Relaxed structures: In0.5625Ga0.4375As/In0.625Al0.375As on In0.5Al0.5As(001)

Each layer is strained to the substrate's lattice, and an alloy is one quasirandom cell.

Bulk In0.5625Ga0.4375As, strained in its (001) plane (16 As, 7 Ga and 9 In atoms), relaxed in r2SCAN+rVV10:
32
Lattice="8.3099 0 0 0 8.3099 0 0 0 11.829" pbc="T T T"
Ga 4.198 4.193 0.789
In 8.277 4.187 0.787
In 4.192 8.273 0.797
In 8.269 8.264 0.799
As 2.175 4.259 2.189
As 6.144 4.157 2.303
As 2.076 8.2 2.333
As 6.229 0.004 2.446
In 2.093 2.127 3.721
Ga 6.214 2.133 3.739
Ga 2.095 6.175 3.708
Ga 6.215 6.183 3.724
As 0 6.127 5.065
As 4.153 6.141 5.092
As 4.258 2.172 5.203
As 8.204 2.181 5.175
Ga 4.188 4.194 6.591
Ga 8.274 4.192 6.585
In 4.189 8.275 6.606
In 8.267 8.274 6.603
As 2.077 4.16 7.902
As 6.23 4.261 8.02
As 2.083 0.007 8.108
As 6.217 8.206 8.225
In 2.102 2.144 9.584
In 6.211 2.135 9.59
In 2.101 6.175 9.579
Ga 6.217 6.175 9.583
As 8.207 6.216 10.998
As 0.004 2.078 11.117
As 4.265 6.125 11.09
As 4.156 2.186 11.211

A superlattice of the two layers (7 Al, 48 As, 11 Ga and 30 In atoms), relaxed in r2SCAN:
96
Lattice="8.3099 0 0 0 8.3099 0 0 0 35.663" pbc="T T T"
Ga 4.164 4.175 0.846
In 8.301 4.168 0.818
In 8.295 8.288 0.839
In 4.164 8.295 0.886
As 2.165 4.235 2.263
As 6.148 4.155 2.316
As 2.062 8.217 2.418
As 6.242 0.007 2.472
Ga 6.221 6.182 3.745
In 2.088 2.125 3.807
Ga 6.219 2.135 3.764
Ga 2.09 6.172 3.755
As 4.161 6.142 5.117
As 8.304 6.127 5.099
As 4.274 2.172 5.242
As 8.191 2.182 5.222
Ga 4.195 4.198 6.617
Ga 8.27 4.196 6.614
In 4.195 8.272 6.636
In 8.263 8.272 6.636
As 2.077 4.163 7.917
As 6.234 4.264 8.042
As 2.084 0.01 8.131
As 6.218 8.206 8.255
In 6.22 2.141 9.607
In 2.1 2.153 9.6
In 2.097 6.174 9.594
Ga 6.223 6.172 9.598
As 8.206 6.209 11.014
As 0.006 2.083 11.14
As 4.268 6.114 11.085
As 4.159 2.201 11.211
Ga 4.204 4.2 12.629
In 8.274 4.189 12.643
In 4.196 8.273 12.583
In 8.262 8.259 12.636
As 2.184 4.271 14.024
As 2.099 8.188 14.119
As 6.137 4.16 14.159
As 6.202 0 14.253
In 2.115 2.104 15.497
Ga 2.124 6.197 15.531
Ga 6.186 2.109 15.564
Ga 6.195 6.206 15.562
As 0.014 6.205 16.84
As 8.226 2.098 16.913
As 4.23 2.164 17.042
As 4.148 6.144 16.97
Al 4.162 4.171 18.446
In 8.304 8.287 18.43
In 8.306 4.174 18.477
In 4.159 8.29 18.486
As 2.195 4.155 19.912
As 6.115 4.178 19.907
As 2.062 -0.001 20.029
As 6.248 8.293 20.024
In 6.197 2.117 21.506
In 6.197 6.198 21.545
In 2.117 2.113 21.555
In 2.117 6.197 21.556
As 8.287 2.191 23.057
As 8.297 6.12 23.071
As 4.184 2.076 23.172
As 4.173 6.233 23.187
Al 4.192 0.003 24.519
In 8.26 0.004 24.51
Al 4.19 4.152 24.511
Al 8.269 4.152 24.506
As 2.073 4.153 25.762
As 2.18 0.001 25.876
As 6.23 4.154 25.944
As 6.115 0 26.058
In 2.111 2.114 27.379
Al 6.201 2.109 27.374
In 2.111 6.194 27.38
Al 6.2 6.2 27.376
As 8.21 2.069 28.769
As 8.209 6.24 28.775
As 4.26 2.195 28.876
As 4.261 6.114 28.883
In 4.189 0.003 30.317
In 8.275 4.151 30.335
In 8.271 0.003 30.365
Al 4.192 4.151 30.353
As 6.132 4.14 31.833
As 2.177 4.152 31.757
As 2.099 0.002 31.87
As 6.205 0.013 31.947
In 2.125 2.113 33.409
In 2.127 6.196 33.4
In 6.191 6.196 33.426
In 6.189 2.114 33.475
As 0.02 2.077 34.948
As 0.003 6.225 34.909
As 4.136 2.17 35.092
As 4.16 6.144 35.053
